Relaxed point defects in Sc3AlO6 (R-3)

Each is one defect in a periodic cell, named by the atoms that it adds and removes. Nearby atoms may have rearranged, and its site needn't be the most stable one. Unless it was free, the lattice is the bulk crystal's, which may come from another functional.

One O vacancy (Al18O107Sc54, charge +1, atomic moments summing to 0.5 μB), relaxed in r2SCAN:
179
Lattice="4.3405 -7.518 10.0984 -8.681 0 10.0984 -4.3405 -7.518 -10.0984" pbc="T T T"
O -5.304 -8.809 -6.034
O -2.743 -7.72 -6.046
Al -4.285 -7.64 -4.948
O -5.926 -7.242 -4.115
O -3.412 -6.185 -4.129
O -3.671 -9.078 -4.016
O -1.483 -9.826 -2.199
O -7.751 -8.83 -2.23
O -3.778 -3.898 -2.225
Sc -6.484 -7.198 -2.077
Sc -3.003 -5.818 -2.091
Sc -3.54 -9.558 -2.031
Sc -1.348 -11.73 -1.322
Sc -6.541 -10.347 -1.301
Sc -9.475 -8.012 -1.305
Sc -0.803 -8.005 -1.307
Sc -5.686 -4.196 -1.285
Sc -2.198 -2.826 -1.304
O -0.568 -13.652 -1.154
O -5.263 -8.697 -1.18
O -11.536 -7.725 -1.169
O -2.863 -7.716 -1.182
O -4.911 -6.129 -1.181
O -0.918 -1.188 -1.168
O -3.353 -11.227 -0.678
O -8.022 -6.532 -0.692
O -1.65 -4.824 -0.703
Al -4.344 -7.513 -0.011
O -0.984 -11.343 0.67
O -7.044 -10.22 0.679
O -9.332 -8.51 0.679
O -0.649 -8.515 0.674
O -5.32 -3.823 0.682
O -2.697 -2.699 0.682
O -3.775 -8.908 1.142
O -5.823 -7.316 1.155
O -3.423 -6.336 1.152
Sc -3.005 -10.828 1.3
Sc -7.882 -7.031 1.294
Sc -2.142 -4.695 1.288
Al -8.679 -10.026 1.676
Al -0.005 -10.02 1.683
Al -4.333 -2.509 1.684
Sc -0.803 -12.987 1.949
Sc -5.689 -9.214 2.063
Sc -10.878 -7.844 2.064
Sc -2.2 -7.833 2.058
Sc -5.134 -5.506 2.067
Sc -1.338 -1.702 2.072
O -2.829 -12.737 2.235
O -4.899 -11.146 2.197
O -9.6 -6.205 2.215
O -0.918 -6.199 2.195
O -7.195 -5.218 2.197
O -0.567 -3.626 2.207
O 0.607 -11.59 2.7
O -8.033 -11.537 2.679
O -10.312 -9.828 2.681
O -1.64 -9.832 2.669
O -7.693 -8.706 2.676
O 0.982 -8.722 2.682
O -3.686 -4.023 2.677
O -5.967 -2.31 2.68
O -3.341 -1.191 2.689
Al -4.345 -12.528 3.368
Al -8.668 -5.009 3.362
Al 0.002 -5.021 3.359
O -5.328 -8.836 4.044
O -2.707 -7.718 4.042
O -4.986 -6.007 4.046
O -3.768 -13.908 4.537
O -5.826 -12.327 4.529
O -3.44 -11.331 4.532
O -8.113 -6.398 4.527
O 0.566 -6.406 4.526
O -10.151 -4.799 4.527
O -1.481 -4.82 4.53
O -7.754 -3.826 4.524
O 0.921 -3.838 4.525
Sc -7.884 -12.042 4.659
Sc 0.847 -11.982 4.68
Sc -10.807 -9.736 4.653
Sc -2.151 -9.698 4.65
Sc -7.331 -8.327 4.657
Sc 1.35 -8.322 4.658
Sc -3.543 -4.526 4.658
Sc -6.473 -2.186 4.658
Sc -2.991 -0.802 4.659
Al -4.341 -7.519 5.047
Sc -5.694 -14.228 5.435
Sc -5.15 -10.506 5.44
Sc -10.016 -6.71 5.407
Sc -1.349 -6.719 5.434
Sc -6.532 -5.33 5.433
Sc 2.146 -5.341 5.432
Sc -9.454 -2.985 5.431
Sc -0.797 -3.036 5.444
Sc -2.269 -12.793 5.491
O -0.917 -11.234 5.537
O -9.599 -11.213 5.572
O -7.204 -10.225 5.564
O 1.49 -10.223 5.568
O -0.568 -8.653 5.558
O -9.255 -8.638 5.559
O -5.249 -3.69 5.564
O -2.843 -2.704 5.56
O -4.899 -1.116 5.56
O -3.695 -9.031 6.048
O -5.975 -7.325 6.045
O -3.352 -6.204 6.045
Al -8.68 -10.023 6.731
Al -0.007 -10.024 6.729
Al -4.335 -2.507 6.723
O -5.328 -13.846 7.417
O -2.724 -12.718 7.428
O -4.996 -11.017 7.422
O -9.695 -6.324 7.385
O -0.984 -6.342 7.415
O -7.052 -5.209 7.41
O 1.634 -5.213 7.415
O -9.33 -3.496 7.409
O -0.648 -3.513 7.421
O -8.113 -11.415 7.893
O -1.488 -9.831 7.884
O -7.767 -8.841 7.894
O 0.915 -8.845 7.89
O -3.77 -3.891 7.89
O -5.818 -2.302 7.89
Sc -7.334 -13.343 8.027
Sc -3.551 -9.533 8.03
Sc -6.484 -7.201 8.026
Sc 2.197 -7.207 8.028
Sc -2.994 -5.826 8.028
Sc -7.88 -2.019 8.025
Al -4.352 -12.528 8.43
Al -8.688 -5.011 8.403
Al -0.003 -5.027 8.417
Sc -6.544 -10.343 8.808
Sc -0.797 -8.014 8.803
Sc -5.687 -4.205 8.795
O -5.265 -8.706 8.941
O -2.856 -7.727 8.936
O -4.907 -6.133 8.932
O -5.974 -12.34 9.423
O -3.354 -11.213 9.419
O -8.049 -6.525 9.401
O 0.651 -6.532 9.417
O -1.635 -4.823 9.414
O -7.699 -3.697 9.409
Al -4.341 -7.52 10.098
Al -8.676 -0.016 10.089
O -7.057 -10.243 10.8
O -0.638 -8.514 10.785
O -5.328 -3.823 10.777
O -7.758 -13.859 11.251
O -3.773 -8.906 11.264
O -5.829 -7.319 11.258
O 2.862 -7.318 11.264
O -3.422 -6.336 11.261
O -8.113 -1.392 11.259
Sc -6.472 -12.223 11.398
Sc -2.99 -10.83 11.399
Sc -7.887 -7.03 11.384
Sc 0.796 -7.036 11.397
Sc -2.144 -4.697 11.393
Sc -7.334 -3.322 11.387
Sc -5.684 -9.216 12.164
Sc -2.195 -7.837 12.164
Sc -5.137 -5.505 12.163
O -4.907 -11.147 12.301
O -0.906 -6.196 12.3
O -7.199 -5.219 12.293
O -5.326 -8.835 14.144
O -2.703 -7.712 14.144
O -4.99 -6.006 14.145
Al -4.338 -7.517 15.142
O -3.684 -9.03 16.142
O -5.973 -7.328 16.145
O -3.355 -6.202 16.146
